Relaxed structures from a DFT study of these cases:
- interstitial H in RhSi (Pnma)
- off-center H on Si's site in RhSi (Pnma)
- off-center H on Rh's site in RhSi (Pnma)

They can include metastable forms and reference structures, such as a clean host or a free molecule. Learned potentials proposed many of the starting structures, and made any amorphous part.

A periodic cell (HRh95Si96), relaxed in r2SCAN:
192
Lattice="-11.0899 9.2842 0 11.0899 9.2842 0 0 -9.2842 -12.7443" pbc="T T T"
Si 1.752 -6.968 -12.384
Si -3.788 -3.87 -12.381
Si 1.748 -3.87 -12.376
Si -9.339 -0.776 -12.385
Si -3.787 -0.772 -12.381
Si 1.749 -0.772 -12.376
Si 7.291 -0.784 -12.383
Si -3.793 2.328 -12.386
Si 1.753 2.326 -12.385
Si 7.298 2.315 -12.385
Si -3.799 5.427 -12.383
Si 1.751 5.418 -12.386
Rh 0.009 -5.424 -11.457
Rh -5.531 -2.32 -11.452
Rh 0.009 -2.321 -11.452
Rh -5.532 0.773 -11.452
Rh 0.01 0.783 -11.458
Rh 5.556 0.777 -11.453
Rh -5.535 3.865 -11.453
Rh 0.012 3.87 -11.453
Rh 5.559 3.869 -11.453
Rh 0.009 6.963 -11.452
Rh 0.011 10.057 -11.452
Rh 5.554 -2.321 -11.449
Rh 2.785 -5.422 -10.851
Rh -2.761 0.78 -10.852
Rh 2.785 0.78 -10.852
Rh 8.328 0.771 -10.854
Rh -2.762 3.872 -10.855
Rh 2.785 3.87 -10.85
Rh -2.761 -5.418 -10.848
Rh -2.76 -2.323 -10.847
Rh 2.783 -2.321 -10.847
Rh -8.306 0.771 -10.85
Rh -2.763 6.963 -10.846
Rh 2.784 6.963 -10.848
Si -1.02 -3.872 -9.917
Si -6.564 -0.774 -9.919
Si -1.019 -0.769 -9.92
Si 4.53 -0.77 -9.922
Si -6.564 2.316 -9.919
Si -1.023 2.323 -9.92
Si 4.527 2.326 -9.92
Si 10.067 2.32 -9.919
Si -6.56 5.412 -9.922
Si -1.019 5.416 -9.921
Si 4.526 5.417 -9.921
Si -1.019 8.51 -9.921
Si 1.024 -5.426 -9.202
Si -4.526 -2.319 -9.188
Si 1.023 -2.32 -9.19
Si -4.524 0.761 -9.188
Si 1.025 0.785 -9.204
Si 6.564 0.783 -9.192
Si -4.526 3.859 -9.193
Si 1.018 3.868 -9.194
Si 6.566 3.882 -9.188
Si -4.526 6.963 -9.189
Si 1.017 6.963 -9.193
Si 1.017 10.058 -9.193
Rh -2.776 -0.78 -8.259
Rh 2.771 -0.767 -8.27
Rh -8.329 2.317 -8.266
Rh -2.787 2.304 -8.263
Rh 2.761 2.325 -8.266
Rh 8.304 2.342 -8.262
Rh -8.319 5.41 -8.27
Rh -2.784 5.405 -8.267
Rh 2.755 5.411 -8.271
Rh -2.784 8.519 -8.267
Rh 2.756 8.515 -8.27
Rh 8.313 5.432 -8.243
Rh 0.012 -3.891 -7.666
Rh -5.564 -0.777 -7.653
Rh 5.538 -0.767 -7.663
Rh 0.012 -0.749 -7.665
Rh -5.557 2.309 -7.656
Rh -0.014 2.321 -7.66
Rh 5.533 2.333 -7.656
Rh -5.552 5.409 -7.663
Rh -0.015 5.413 -7.661
Rh 5.524 5.419 -7.657
Rh -0.015 8.512 -7.661
Rh -0.014 11.605 -7.659
Si -1.662 -2.313 -6.787
Si -1.76 0.755 -6.723
Si 3.798 0.78 -6.735
Si -7.293 3.862 -6.735
Si -1.755 3.861 -6.735
Si 3.787 3.871 -6.731
Si 9.332 3.888 -6.722
Si -7.287 6.963 -6.736
Si -1.757 6.962 -6.739
Si 3.768 6.964 -6.738
Si -1.756 10.065 -6.736
Si 3.789 10.055 -6.73
Si 1.779 -0.777 -6.011
Si -3.792 2.315 -6.001
Si 1.748 2.315 -6.003
Si 7.299 2.327 -6.001
Si -9.311 5.419 -6.011
Si -3.791 5.415 -6.006
Si 1.745 5.416 -6.004
Si -3.791 8.511 -6.006
Si 1.745 8.51 -6.004
Si 1.748 11.611 -6.002
Si -3.808 -0.829 -5.947
Si 7.267 5.457 -5.948
H 8.359 7.019 -5.559
Rh 0.047 -2.322 -5.089
Rh 0.011 0.742 -5.085
Rh -5.531 3.861 -5.078
Rh 0.008 3.859 -5.081
Rh 5.549 3.88 -5.073
Rh -5.516 6.964 -5.084
Rh 0.002 6.963 -5.081
Rh 5.559 6.958 -5.098
Rh 5.551 10.043 -5.072
Rh -5.531 10.065 -5.078
Rh 0.008 10.067 -5.081
Rh 0.011 13.185 -5.084
Rh -2.765 0.76 -4.481
Rh 2.787 0.771 -4.474
Rh -8.303 3.871 -4.475
Rh -2.761 3.871 -4.476
Rh 2.777 3.868 -4.473
Rh 8.323 3.885 -4.481
Rh -8.267 6.964 -4.468
Rh -2.757 6.963 -4.474
Rh 2.762 6.963 -4.468
Rh -2.761 10.054 -4.476
Rh 2.778 10.057 -4.473
Si -1.066 -0.822 -3.591
Si -1.017 2.305 -3.559
Si -1.017 11.621 -3.56
Si -1.069 14.75 -3.592
Si 4.525 2.325 -3.547
Si -6.552 5.415 -3.547
Si -1.02 5.412 -3.549
Si 4.513 5.43 -3.546
Si -6.553 8.511 -3.547
Si -1.02 8.514 -3.55
Si 4.515 8.493 -3.547
Si 4.526 11.598 -3.549
Si 6.606 6.962 -2.883
Si 1.007 0.748 -2.831
Si -4.523 3.856 -2.817
Si 1.011 3.858 -2.819
Si 6.561 3.899 -2.825
Si -10.069 6.963 -2.841
Si -4.52 6.963 -2.818
Si 1.004 6.963 -2.815
Si 6.562 10.026 -2.826
Si -4.522 10.07 -2.817
Si 1.012 10.068 -2.82
Si 1.007 13.178 -2.832
Rh -2.784 2.287 -1.9
Rh 2.756 2.315 -1.896
Rh -2.784 5.406 -1.892
Rh 2.751 5.416 -1.892
Rh -8.329 8.509 -1.894
Rh -2.784 8.52 -1.893
Rh 2.751 8.51 -1.893
Rh 8.294 8.483 -1.947
Rh -2.784 11.64 -1.901
Rh 2.757 11.611 -1.897
Rh -2.796 14.727 -1.946
Rh 2.761 14.701 -1.895
Rh -0.02 -0.788 -1.289
Rh -0.015 2.295 -1.295
Rh -5.555 5.411 -1.289
Rh -0.016 5.405 -1.288
Rh 5.527 5.438 -1.285
Rh -5.555 8.516 -1.289
Rh -0.016 8.521 -1.288
Rh 5.528 8.487 -1.286
Rh -5.557 11.623 -1.292
Rh -0.015 11.631 -1.296
Rh 5.534 11.587 -1.293
Rh -0.02 14.714 -1.29
Si -1.756 3.854 -0.372
Si 3.79 3.872 -0.368
Si -7.294 6.963 -0.363
Si -1.754 6.963 -0.369
Si 3.786 6.963 -0.36
Si 9.343 10.04 -0.367
Si -7.296 10.058 -0.364
Si -1.756 10.072 -0.373
Si 3.791 10.053 -0.37
Si -1.746 13.171 -0.367
Si 3.795 13.152 -0.366
Si -1.762 16.247 -0.366
